Relaxed structures from a DFT study of the reaction 2 P (top layer) → P2(g) + a dimer vacancy (desorption of a group V dimer) at the two atoms of one dimer (bare P and bare P) on clean Si(001)-2×1, strained by +3.0% in its plane

They can include metastable forms and reference structures, such as a clean host or a free molecule. Learned potentials proposed many of the starting structures, and made any amorphous part.

A slab (H32P2Si110), relaxed in r2SCAN+rVV10 with the first 64 atoms held:
144
Lattice="15.836 0 0 0 15.836 0 0 0 22.5" pbc="T T F"
H 1.98 0.826 6
H 5.939 0.826 6
H 9.898 0.826 6
H 13.857 0.826 6
H 1.98 3.134 6
H 5.939 3.134 6
H 9.898 3.134 6
H 13.857 3.134 6
H 1.98 4.785 6
H 5.939 4.785 6
H 9.898 4.785 6
H 13.857 4.785 6
H 1.98 7.093 6
H 5.939 7.093 6
H 9.898 7.093 6
H 13.857 7.093 6
H 1.98 8.743 6
H 5.939 8.743 6
H 9.898 8.743 6
H 13.857 8.743 6
H 1.98 11.052 6
H 5.939 11.052 6
H 9.898 11.052 6
H 13.857 11.052 6
H 1.98 12.703 6
H 5.939 12.703 6
H 9.898 12.703 6
H 13.857 12.703 6
H 1.98 15.011 6
H 5.939 15.011 6
H 9.898 15.011 6
H 13.857 15.011 6
Si 1.98 1.98 6.943
Si 5.939 1.98 6.943
Si 9.898 1.98 6.943
Si 13.857 1.98 6.943
Si 1.98 5.939 6.943
Si 5.939 5.939 6.943
Si 9.898 5.939 6.943
Si 13.857 5.939 6.943
Si 1.98 9.898 6.943
Si 5.939 9.898 6.943
Si 9.898 9.898 6.943
Si 13.857 9.898 6.943
Si 1.98 13.857 6.943
Si 5.939 13.857 6.943
Si 9.898 13.857 6.943
Si 13.857 13.857 6.943
Si 0 1.98 8.273
Si 3.959 1.98 8.273
Si 7.918 1.98 8.273
Si 11.877 1.98 8.273
Si 0 5.939 8.273
Si 3.959 5.939 8.273
Si 7.918 5.939 8.273
Si 11.877 5.939 8.273
Si 0 9.898 8.273
Si 3.959 9.898 8.273
Si 7.918 9.898 8.273
Si 11.877 9.898 8.273
Si 0 13.857 8.273
Si 3.959 13.857 8.273
Si 7.918 13.857 8.273
Si 11.877 13.857 8.273
Si 4.017 0 9.596
Si 7.905 0 9.603
Si 11.93 0 9.604
Si 15.82 0 9.604
Si 3.978 3.964 9.61
Si 7.866 3.961 9.604
Si 11.893 3.959 9.602
Si 15.775 3.962 9.602
Si 4.012 7.918 9.589
Si 7.887 7.918 9.582
Si 11.942 7.918 9.582
Si 15.829 7.918 9.598
Si 3.979 11.872 9.61
Si 7.865 11.875 9.604
Si 11.893 11.877 9.602
Si 15.775 11.874 9.601
Si 2.012 0 10.822
Si 9.923 0 10.837
Si 1.947 3.962 10.826
Si 9.875 3.953 10.831
Si 2.015 7.918 10.823
Si 9.919 7.919 10.769
Si 1.946 11.874 10.825
Si 9.875 11.883 10.83
Si 5.964 0 11.033
Si 13.879 0 11.04
Si 13.823 3.966 11.044
Si 5.951 7.919 11.017
Si 13.887 7.919 11.019
Si 13.823 11.871 11.043
Si 5.924 3.972 11.052
Si 5.924 11.865 11.052
Si 9.888 5.958 12.047
Si 9.888 9.879 12.047
Si 1.978 1.98 12.106
Si 9.901 1.98 12.122
Si 1.98 5.941 12.11
Si 1.98 9.895 12.111
Si 1.978 13.855 12.105
Si 9.901 13.856 12.121
Si 5.932 1.98 12.422
Si 13.854 1.983 12.429
Si 5.949 5.974 12.433
Si 13.851 5.964 12.423
Si 5.949 9.863 12.433
Si 13.851 9.873 12.422
Si 5.933 13.856 12.422
Si 13.855 13.853 12.429
Si 3.826 1.881 13.625
Si 11.748 1.902 13.635
Si 0.129 2.081 13.626
Si 8.036 2.078 13.622
Si 0.126 5.846 13.629
Si 8.109 6.002 13.572
Si 3.833 6.051 13.632
Si 11.694 6.071 13.563
Si 3.833 9.787 13.633
Si 8.11 9.837 13.574
Si 11.694 9.767 13.563
Si 0.126 9.991 13.631
Si 0.13 13.754 13.626
Si 8.037 13.755 13.623
Si 11.747 13.933 13.635
Si 3.826 13.955 13.624
Si 1.007 -0.001 14.334
Si 8.927 -0.001 14.338
Si 2.956 3.966 14.333
Si 10.878 3.994 14.33
Si 1.011 7.919 14.346
Si 10.873 11.842 14.33
Si 2.955 11.87 14.333
Si 8.658 4.039 14.824
P 8.715 7.919 14.775
P 11.007 7.919 14.84
Si 8.654 11.797 14.834
Si 3.23 0 14.98
Si 11.144 0 14.951
Si 0.732 3.962 14.978
Si 3.233 7.919 15.004
Si 0.73 11.874 14.981

A slab (H32Si110), relaxed in r2SCAN+rVV10 with the first 64 atoms held:
142
Lattice="15.836 0 0 0 15.836 0 0 0 22.5" pbc="T T F"
H 1.98 0.826 6
H 5.939 0.826 6
H 9.898 0.826 6
H 13.857 0.826 6
H 1.98 3.134 6
H 5.939 3.134 6
H 9.898 3.134 6
H 13.857 3.134 6
H 1.98 4.785 6
H 5.939 4.785 6
H 9.898 4.785 6
H 13.857 4.785 6
H 1.98 7.093 6
H 5.939 7.093 6
H 9.898 7.093 6
H 13.857 7.093 6
H 1.98 8.743 6
H 5.939 8.743 6
H 9.898 8.743 6
H 13.857 8.743 6
H 1.98 11.052 6
H 5.939 11.052 6
H 9.898 11.052 6
H 13.857 11.052 6
H 1.98 12.703 6
H 5.939 12.703 6
H 9.898 12.703 6
H 13.857 12.703 6
H 1.98 15.011 6
H 5.939 15.011 6
H 9.898 15.011 6
H 13.857 15.011 6
Si 1.98 1.98 6.943
Si 5.939 1.98 6.943
Si 9.898 1.98 6.943
Si 13.857 1.98 6.943
Si 1.98 5.939 6.943
Si 5.939 5.939 6.943
Si 9.898 5.939 6.943
Si 13.857 5.939 6.943
Si 1.98 9.898 6.943
Si 5.939 9.898 6.943
Si 9.898 9.898 6.943
Si 13.857 9.898 6.943
Si 1.98 13.857 6.943
Si 5.939 13.857 6.943
Si 9.898 13.857 6.943
Si 13.857 13.857 6.943
Si 0 1.98 8.273
Si 3.959 1.98 8.273
Si 7.918 1.98 8.273
Si 11.877 1.98 8.273
Si 0 5.939 8.273
Si 3.959 5.939 8.273
Si 7.918 5.939 8.273
Si 11.877 5.939 8.273
Si 0 9.898 8.273
Si 3.959 9.898 8.273
Si 7.918 9.898 8.273
Si 11.877 9.898 8.273
Si 0 13.857 8.273
Si 3.959 13.857 8.273
Si 7.918 13.857 8.273
Si 11.877 13.857 8.273
Si 4.018 0 9.591
Si 7.916 0 9.616
Si 11.938 0 9.604
Si 15.824 0 9.596
Si 3.958 3.953 9.588
Si 7.877 3.963 9.606
Si 11.884 3.963 9.615
Si 15.775 3.951 9.583
Si 4.011 7.918 9.59
Si 7.909 7.918 9.605
Si 11.934 7.918 9.608
Si 15.812 7.918 9.602
Si 3.958 11.883 9.588
Si 7.877 11.873 9.606
Si 11.883 11.873 9.615
Si 15.774 11.884 9.583
Si 2.014 0 10.814
Si 1.939 3.953 10.815
Si 2.007 7.918 10.813
Si 9.924 7.917 10.844
Si 1.939 11.882 10.815
Si 9.942 0 10.86
Si 9.864 4.014 10.88
Si 9.863 11.82 10.881
Si 5.96 0 11.024
Si 13.893 0 11.029
Si 5.902 3.935 11
Si 13.844 3.953 11.015
Si 5.959 7.919 11.011
Si 13.884 7.918 11.045
Si 5.901 11.901 11
Si 13.843 11.883 11.016
Si 1.98 1.976 12.102
Si 1.976 5.937 12.093
Si 1.975 9.899 12.095
Si 1.978 13.86 12.101
Si 9.906 2.007 12.151
Si 9.985 6.027 12.215
Si 9.985 9.808 12.216
Si 9.906 13.828 12.15
Si 5.922 1.972 12.414
Si 13.865 1.976 12.411
Si 5.886 5.923 12.369
Si 13.849 5.905 12.398
Si 5.886 9.914 12.369
Si 13.851 9.93 12.398
Si 5.922 13.865 12.414
Si 13.865 13.86 12.411
Si 8.021 5.452 13.313
Si 8.021 10.386 13.313
Si 3.824 1.87 13.624
Si 8.012 2.025 13.634
Si 0.129 2.073 13.62
Si 0.119 5.835 13.595
Si 3.815 6.025 13.617
Si 3.814 9.811 13.618
Si 0.118 10.004 13.598
Si 0.13 13.764 13.619
Si 8.013 13.813 13.632
Si 3.823 13.965 13.623
Si 11.791 1.886 13.666
Si 11.838 6.056 13.726
Si 11.837 9.781 13.725
Si 11.791 13.952 13.665
Si 10.994 3.991 14.219
Si 10.994 11.847 14.218
Si 1.014 0 14.336
Si 2.947 3.946 14.327
Si 0.991 7.92 14.306
Si 2.943 11.889 14.328
Si 8.903 0.001 14.407
Si 8.704 3.927 14.844
Si 8.704 11.911 14.843
Si 3.241 -0.001 14.999
Si 11.144 0.001 14.961
Si 0.725 3.963 14.961
Si 3.222 7.918 14.959
Si 0.722 11.875 14.967

A slab (H32Si110), relaxed in r2SCAN+rVV10 with the first 64 atoms held:
142
Lattice="15.836 0 0 0 15.836 0 0 0 22.5" pbc="T T F"
H 1.98 0.826 6
H 5.939 0.826 6
H 9.898 0.826 6
H 13.857 0.826 6
H 1.98 3.134 6
H 5.939 3.134 6
H 9.898 3.134 6
H 13.857 3.134 6
H 1.98 4.785 6
H 5.939 4.785 6
H 9.898 4.785 6
H 13.857 4.785 6
H 1.98 7.093 6
H 5.939 7.093 6
H 9.898 7.093 6
H 13.857 7.093 6
H 1.98 8.743 6
H 5.939 8.743 6
H 9.898 8.743 6
H 13.857 8.743 6
H 1.98 11.052 6
H 5.939 11.052 6
H 9.898 11.052 6
H 13.857 11.052 6
H 1.98 12.703 6
H 5.939 12.703 6
H 9.898 12.703 6
H 13.857 12.703 6
H 1.98 15.011 6
H 5.939 15.011 6
H 9.898 15.011 6
H 13.857 15.011 6
Si 1.98 1.98 6.943
Si 5.939 1.98 6.943
Si 9.898 1.98 6.943
Si 13.857 1.98 6.943
Si 1.98 5.939 6.943
Si 5.939 5.939 6.943
Si 9.898 5.939 6.943
Si 13.857 5.939 6.943
Si 1.98 9.898 6.943
Si 5.939 9.898 6.943
Si 9.898 9.898 6.943
Si 13.857 9.898 6.943
Si 1.98 13.857 6.943
Si 5.939 13.857 6.943
Si 9.898 13.857 6.943
Si 13.857 13.857 6.943
Si 0 1.98 8.273
Si 3.959 1.98 8.273
Si 7.918 1.98 8.273
Si 11.877 1.98 8.273
Si 0 5.939 8.273
Si 3.959 5.939 8.273
Si 7.918 5.939 8.273
Si 11.877 5.939 8.273
Si 0 9.898 8.273
Si 3.959 9.898 8.273
Si 7.918 9.898 8.273
Si 11.877 9.898 8.273
Si 0 13.857 8.273
Si 3.959 13.857 8.273
Si 7.918 13.857 8.273
Si 11.877 13.857 8.273
Si 4.016 0 9.601
Si 7.908 0 9.619
Si 11.897 0 9.627
Si 15.806 0 9.614
Si 3.985 3.961 9.607
Si 7.89 3.968 9.62
Si 11.888 3.969 9.603
Si 15.783 3.964 9.595
Si 0.004 7.918 9.576
Si 3.99 7.918 9.565
Si 7.877 7.918 9.569
Si 11.942 7.918 9.573
Si 3.986 11.876 9.607
Si 7.892 11.869 9.619
Si 11.888 11.867 9.604
Si 15.782 11.872 9.595
Si 9.91 7.919 10.748
Si 2.005 0 10.825
Si 1.953 3.961 10.82
Si 2.009 7.919 10.815
Si 1.953 11.877 10.819
Si 9.9 -0.001 10.911
Si 9.898 4.034 10.876
Si 9.898 11.803 10.878
Si 5.963 0 11.045
Si 5.933 3.967 11.047
Si 13.83 3.979 11.021
Si 5.913 7.919 10.964
Si 13.914 7.918 10.973
Si 5.934 11.869 11.044
Si 13.83 11.857 11.021
Si 13.85 0 11.058
Si 1.977 1.983 12.105
Si 1.976 5.941 12.098
Si 9.891 6.046 12.132
Si 9.882 9.791 12.133
Si 1.975 9.896 12.099
Si 1.977 13.854 12.104
Si 9.887 2.047 12.152
Si 9.892 13.788 12.156
Si 5.935 1.986 12.437
Si 13.861 2.015 12.418
Si 5.914 5.991 12.38
Si 13.867 5.985 12.384
Si 5.917 9.848 12.382
Si 13.867 9.851 12.383
Si 5.936 13.848 12.435
Si 13.862 13.821 12.42
Si 3.824 1.886 13.623
Si 0.129 2.09 13.621
Si 11.77 2.124 13.644
Si 0.121 5.853 13.605
Si 3.827 6.055 13.609
Si 7.987 6.293 13.56
Si 11.797 6.402 13.57
Si 11.792 9.448 13.563
Si 7.984 9.53 13.571
Si 3.827 9.785 13.607
Si 0.12 9.986 13.607
Si 0.13 13.744 13.623
Si 3.824 13.95 13.623
Si 8.032 2.03 13.672
Si 11.774 13.717 13.652
Si 8.032 13.799 13.673
Si 0.992 -0.001 14.319
Si 10.872 0.002 14.308
Si 2.954 3.974 14.317
Si 10.969 4.288 14.343
Si 1.013 7.921 14.317
Si 2.949 11.863 14.317
Si 10.971 11.557 14.352
Si 8.711 4.207 14.461
Si 8.713 11.621 14.467
Si 8.663 15.833 14.81
Si 3.213 0 14.967
Si 0.728 3.976 14.967
Si 3.231 7.921 14.984
Si 0.722 11.86 14.976

A slab (H32Si110), relaxed in r2SCAN+rVV10 with the first 64 atoms held:
142
Lattice="15.836 0 0 0 15.836 0 0 0 22.5" pbc="T T F"
H 1.98 0.826 6
H 5.939 0.826 6
H 9.898 0.826 6
H 13.857 0.826 6
H 1.98 3.134 6
H 5.939 3.134 6
H 9.898 3.134 6
H 13.857 3.134 6
H 1.98 4.785 6
H 5.939 4.785 6
H 9.898 4.785 6
H 13.857 4.785 6
H 1.98 7.093 6
H 5.939 7.093 6
H 9.898 7.093 6
H 13.857 7.093 6
H 1.98 8.743 6
H 5.939 8.743 6
H 9.898 8.743 6
H 13.857 8.743 6
H 1.98 11.052 6
H 5.939 11.052 6
H 9.898 11.052 6
H 13.857 11.052 6
H 1.98 12.703 6
H 5.939 12.703 6
H 9.898 12.703 6
H 13.857 12.703 6
H 1.98 15.011 6
H 5.939 15.011 6
H 9.898 15.011 6
H 13.857 15.011 6
Si 1.98 1.98 6.943
Si 5.939 1.98 6.943
Si 9.898 1.98 6.943
Si 13.857 1.98 6.943
Si 1.98 5.939 6.943
Si 5.939 5.939 6.943
Si 9.898 5.939 6.943
Si 13.857 5.939 6.943
Si 1.98 9.898 6.943
Si 5.939 9.898 6.943
Si 9.898 9.898 6.943
Si 13.857 9.898 6.943
Si 1.98 13.857 6.943
Si 5.939 13.857 6.943
Si 9.898 13.857 6.943
Si 13.857 13.857 6.943
Si 0 1.98 8.273
Si 3.959 1.98 8.273
Si 7.918 1.98 8.273
Si 11.877 1.98 8.273
Si 0 5.939 8.273
Si 3.959 5.939 8.273
Si 7.918 5.939 8.273
Si 11.877 5.939 8.273
Si 0 9.898 8.273
Si 3.959 9.898 8.273
Si 7.918 9.898 8.273
Si 11.877 9.898 8.273
Si 0 13.857 8.273
Si 3.959 13.857 8.273
Si 7.918 13.857 8.273
Si 11.877 13.857 8.273
Si 4.004 0 9.583
Si 7.889 0 9.608
Si 11.911 0 9.616
Si 15.821 0 9.594
Si 3.978 3.952 9.597
Si 7.885 3.962 9.618
Si 11.893 3.963 9.602
Si 15.789 3.954 9.581
Si 4.005 7.918 9.582
Si 7.903 7.917 9.614
Si 11.92 7.919 9.616
Si 15.817 7.918 9.597
Si 3.981 11.884 9.597
Si 7.887 11.874 9.618
Si 11.894 11.872 9.602
Si 15.79 11.882 9.58
Si 2.008 0 10.817
Si 1.952 3.956 10.812
Si 2.006 7.918 10.813
Si 1.953 11.881 10.811
Si 9.894 -0.001 10.873
Si 9.896 4.038 10.868
Si 9.915 7.921 10.871
Si 9.899 11.797 10.867
Si 5.933 0 11.015
Si 13.88 0 11.018
Si 5.915 3.948 11.03
Si 13.85 3.963 11
Si 5.933 7.922 11.005
Si 13.886 7.916 11.028
Si 5.917 11.885 11.03
Si 13.852 11.875 10.998
Si 1.98 1.979 12.099
Si 9.869 2.037 12.149
Si 1.971 5.937 12.093
Si 1.973 9.9 12.093
Si 9.876 13.796 12.148
Si 1.981 13.856 12.097
Si 9.918 5.996 12.219
Si 9.902 9.844 12.225
Si 5.914 1.96 12.416
Si 13.894 1.985 12.381
Si 5.884 5.94 12.376
Si 13.867 5.917 12.391
Si 5.9 9.901 12.384
Si 13.88 9.917 12.383
Si 5.914 13.875 12.414
Si 13.896 13.853 12.382
Si 3.818 1.872 13.626
Si 11.824 1.99 13.625
Si 0.135 2.078 13.616
Si 0.121 5.836 13.597
Si 7.954 5.946 13.558
Si 3.811 6.037 13.608
Si 3.816 9.8 13.604
Si 7.954 9.814 13.61
Si 11.84 9.758 13.642
Si 0.125 10.004 13.599
Si 0.138 13.757 13.616
Si 11.827 13.86 13.627
Si 3.817 13.961 13.626
Si 7.997 1.866 13.655
Si 11.838 6.125 13.676
Si 7.997 13.958 13.653
Si 11.008 4.076 14.23
Si 1.004 0 14.33
Si 10.787 0.007 14.332
Si 2.943 3.955 14.323
Si 0.989 7.919 14.308
Si 8.689 11.838 14.309
Si 11.02 11.784 14.264
Si 2.938 11.878 14.322
Si 8.685 3.97 14.369
Si 3.224 -0.001 14.994
Si 0.717 3.964 14.966
Si 3.209 7.921 14.951
Si 0.711 11.873 14.975
Si 8.581 15.83 14.999

A slab (H32Si110), relaxed in r2SCAN+rVV10 with the first 64 atoms held:
142
Lattice="15.836 0 0 0 15.836 0 0 0 22.5" pbc="T T F"
H 1.98 0.826 6
H 5.939 0.826 6
H 9.898 0.826 6
H 13.857 0.826 6
H 1.98 3.134 6
H 5.939 3.134 6
H 9.898 3.134 6
H 13.857 3.134 6
H 1.98 4.785 6
H 5.939 4.785 6
H 9.898 4.785 6
H 13.857 4.785 6
H 1.98 7.093 6
H 5.939 7.093 6
H 9.898 7.093 6
H 13.857 7.093 6
H 1.98 8.743 6
H 5.939 8.743 6
H 9.898 8.743 6
H 13.857 8.743 6
H 1.98 11.052 6
H 5.939 11.052 6
H 9.898 11.052 6
H 13.857 11.052 6
H 1.98 12.703 6
H 5.939 12.703 6
H 9.898 12.703 6
H 13.857 12.703 6
H 1.98 15.011 6
H 5.939 15.011 6
H 9.898 15.011 6
H 13.857 15.011 6
Si 1.98 1.98 6.943
Si 5.939 1.98 6.943
Si 9.898 1.98 6.943
Si 13.857 1.98 6.943
Si 1.98 5.939 6.943
Si 5.939 5.939 6.943
Si 9.898 5.939 6.943
Si 13.857 5.939 6.943
Si 1.98 9.898 6.943
Si 5.939 9.898 6.943
Si 9.898 9.898 6.943
Si 13.857 9.898 6.943
Si 1.98 13.857 6.943
Si 5.939 13.857 6.943
Si 9.898 13.857 6.943
Si 13.857 13.857 6.943
Si 0 1.98 8.273
Si 3.959 1.98 8.273
Si 7.918 1.98 8.273
Si 11.877 1.98 8.273
Si 0 5.939 8.273
Si 3.959 5.939 8.273
Si 7.918 5.939 8.273
Si 11.877 5.939 8.273
Si 0 9.898 8.273
Si 3.959 9.898 8.273
Si 7.918 9.898 8.273
Si 11.877 9.898 8.273
Si 0 13.857 8.273
Si 3.959 13.857 8.273
Si 7.918 13.857 8.273
Si 11.877 13.857 8.273
Si 3.989 0 9.614
Si 7.897 0.001 9.627
Si 11.887 0 9.62
Si 15.778 0 9.601
Si 4.013 3.964 9.595
Si 7.908 3.969 9.604
Si 11.903 3.967 9.619
Si 15.809 3.96 9.608
Si 3.955 7.918 9.576
Si 7.853 7.918 9.573
Si 11.918 7.919 9.57
Si 15.805 7.918 9.565
Si 4.012 11.872 9.594
Si 7.907 11.867 9.603
Si 11.905 11.868 9.62
Si 15.811 11.875 9.608
Si 9.884 7.917 10.749
Si 1.953 0 10.823
Si 2.007 3.96 10.819
Si 1.95 7.917 10.814
Si 2.007 11.875 10.82
Si 9.894 0.002 10.911
Si 9.897 4.033 10.879
Si 9.898 11.803 10.876
Si 13.831 0 11.045
Si 5.966 3.978 11.021
Si 13.861 3.967 11.045
Si 5.881 7.917 10.973
Si 13.882 7.916 10.964
Si 5.965 11.857 11.02
Si 13.863 11.869 11.047
Si 5.944 0 11.056
Si 1.981 1.981 12.104
Si 1.984 5.94 12.099
Si 9.914 6.045 12.133
Si 9.904 9.79 12.133
Si 1.984 9.894 12.098
Si 1.981 13.854 12.104
Si 9.901 2.049 12.157
Si 9.906 13.789 12.152
Si 5.933 2.014 12.42
Si 13.858 1.987 12.436
Si 5.927 5.983 12.381
Si 13.878 5.988 12.382
Si 13.882 9.845 12.38
Si 5.93 9.851 12.382
Si 5.933 13.821 12.416
Si 13.86 13.849 12.437
Si 0.135 1.887 13.623
Si 3.829 2.092 13.622
Si 3.839 5.849 13.607
Si 0.132 6.05 13.607
Si 11.812 6.307 13.572
Si 8.003 6.378 13.562
Si 7.994 9.427 13.575
Si 11.808 9.544 13.558
Si 0.134 9.782 13.609
Si 3.841 9.984 13.605
Si 3.83 13.747 13.62
Si 8.023 13.713 13.643
Si 0.135 13.949 13.622
Si 11.762 2.036 13.673
Si 8.02 2.114 13.655
Si 11.761 13.803 13.67
Si 2.969 0.001 14.322
Si 1.011 3.972 14.317
Si 2.951 7.916 14.318
Si 8.827 11.544 14.331
Si 1.007 11.863 14.317
Si 8.92 15.831 14.315
Si 8.823 4.274 14.356
Si 11.081 4.215 14.467
Si 11.086 11.627 14.47
Si 11.131 0.001 14.806
Si 0.746 0 14.963
Si 3.238 3.975 14.977
Si 0.732 7.915 14.979
Si 3.233 11.861 14.968

A slab (H32Si110), relaxed in r2SCAN+rVV10 with the first 64 atoms held:
142
Lattice="15.836 0 0 0 15.836 0 0 0 22.5" pbc="T T F"
H 1.98 0.826 6
H 5.939 0.826 6
H 9.898 0.826 6
H 13.857 0.826 6
H 1.98 3.134 6
H 5.939 3.134 6
H 9.898 3.134 6
H 13.857 3.134 6
H 1.98 4.785 6
H 5.939 4.785 6
H 9.898 4.785 6
H 13.857 4.785 6
H 1.98 7.093 6
H 5.939 7.093 6
H 9.898 7.093 6
H 13.857 7.093 6
H 1.98 8.743 6
H 5.939 8.743 6
H 9.898 8.743 6
H 13.857 8.743 6
H 1.98 11.052 6
H 5.939 11.052 6
H 9.898 11.052 6
H 13.857 11.052 6
H 1.98 12.703 6
H 5.939 12.703 6
H 9.898 12.703 6
H 13.857 12.703 6
H 1.98 15.011 6
H 5.939 15.011 6
H 9.898 15.011 6
H 13.857 15.011 6
Si 1.98 1.98 6.943
Si 5.939 1.98 6.943
Si 9.898 1.98 6.943
Si 13.857 1.98 6.943
Si 1.98 5.939 6.943
Si 5.939 5.939 6.943
Si 9.898 5.939 6.943
Si 13.857 5.939 6.943
Si 1.98 9.898 6.943
Si 5.939 9.898 6.943
Si 9.898 9.898 6.943
Si 13.857 9.898 6.943
Si 1.98 13.857 6.943
Si 5.939 13.857 6.943
Si 9.898 13.857 6.943
Si 13.857 13.857 6.943
Si 0 1.98 8.273
Si 3.959 1.98 8.273
Si 7.918 1.98 8.273
Si 11.877 1.98 8.273
Si 0 5.939 8.273
Si 3.959 5.939 8.273
Si 7.918 5.939 8.273
Si 11.877 5.939 8.273
Si 0 9.898 8.273
Si 3.959 9.898 8.273
Si 7.918 9.898 8.273
Si 11.877 9.898 8.273
Si 0 13.857 8.273
Si 3.959 13.857 8.273
Si 7.918 13.857 8.273
Si 11.877 13.857 8.273
Si 3.974 0 9.595
Si 7.884 0.001 9.616
Si 11.907 0 9.607
Si 15.791 0 9.582
Si 4.005 3.954 9.58
Si 7.9 3.964 9.602
Si 11.909 3.962 9.617
Si 15.814 3.952 9.597
Si 3.978 7.918 9.597
Si 7.875 7.916 9.617
Si 11.892 7.919 9.614
Si 15.79 7.918 9.581
Si 4.007 11.882 9.582
Si 7.902 11.873 9.603
Si 11.91 11.874 9.618
Si 15.817 11.884 9.596
Si 1.951 0 10.818
Si 2.006 3.956 10.811
Si 1.953 7.918 10.813
Si 2.008 11.88 10.812
Si 9.902 0.002 10.871
Si 9.896 4.04 10.865
Si 9.879 7.915 10.872
Si 9.899 11.8 10.869
Si 5.914 0 11.019
Si 5.942 3.96 10.999
Si 13.878 3.951 11.029
Si 5.909 7.921 11.03
Si 13.861 7.913 11.005
Si 5.945 11.873 11.001
Si 13.88 11.888 11.029
Si 13.862 15.834 11.013
Si 1.978 1.98 12.098
Si 9.921 2.041 12.146
Si 1.984 5.936 12.094
Si 1.989 9.899 12.094
Si 9.927 13.802 12.149
Si 1.978 13.857 12.099
Si 9.897 5.991 12.225
Si 9.873 9.841 12.22
Si 5.898 1.984 12.385
Si 13.882 1.959 12.411
Si 5.91 5.918 12.384
Si 13.892 5.935 12.383
Si 5.931 9.919 12.394
Si 13.913 9.895 12.373
Si 5.901 13.851 12.383
Si 13.881 13.876 12.416
Si 11.841 9.905 13.548
Si 0.14 1.873 13.625
Si 7.97 1.97 13.625
Si 3.819 2.083 13.62
Si 3.829 5.831 13.603
Si 0.139 6.038 13.603
Si 11.844 6.035 13.618
Si 7.956 6.057 13.632
Si 0.148 9.799 13.608
Si 3.838 10.002 13.598
Si 3.822 13.758 13.617
Si 7.972 13.842 13.626
Si 0.14 13.966 13.627
Si 11.802 1.878 13.651
Si 7.957 9.702 13.686
Si 11.798 13.971 13.655
Si 8.789 11.755 14.228
Si 2.951 0.002 14.329
Si 1.011 3.959 14.321
Si 8.782 4.041 14.268
Si 11.114 4.002 14.292
Si 2.967 7.918 14.308
Si 1.015 11.882 14.322
Si 9.01 15.824 14.335
Si 11.11 11.871 14.379
Si 0.731 0.002 14.998
Si 11.216 0.008 14.999
Si 3.236 3.964 14.979
Si 0.747 7.915 14.954
Si 3.24 11.872 14.968
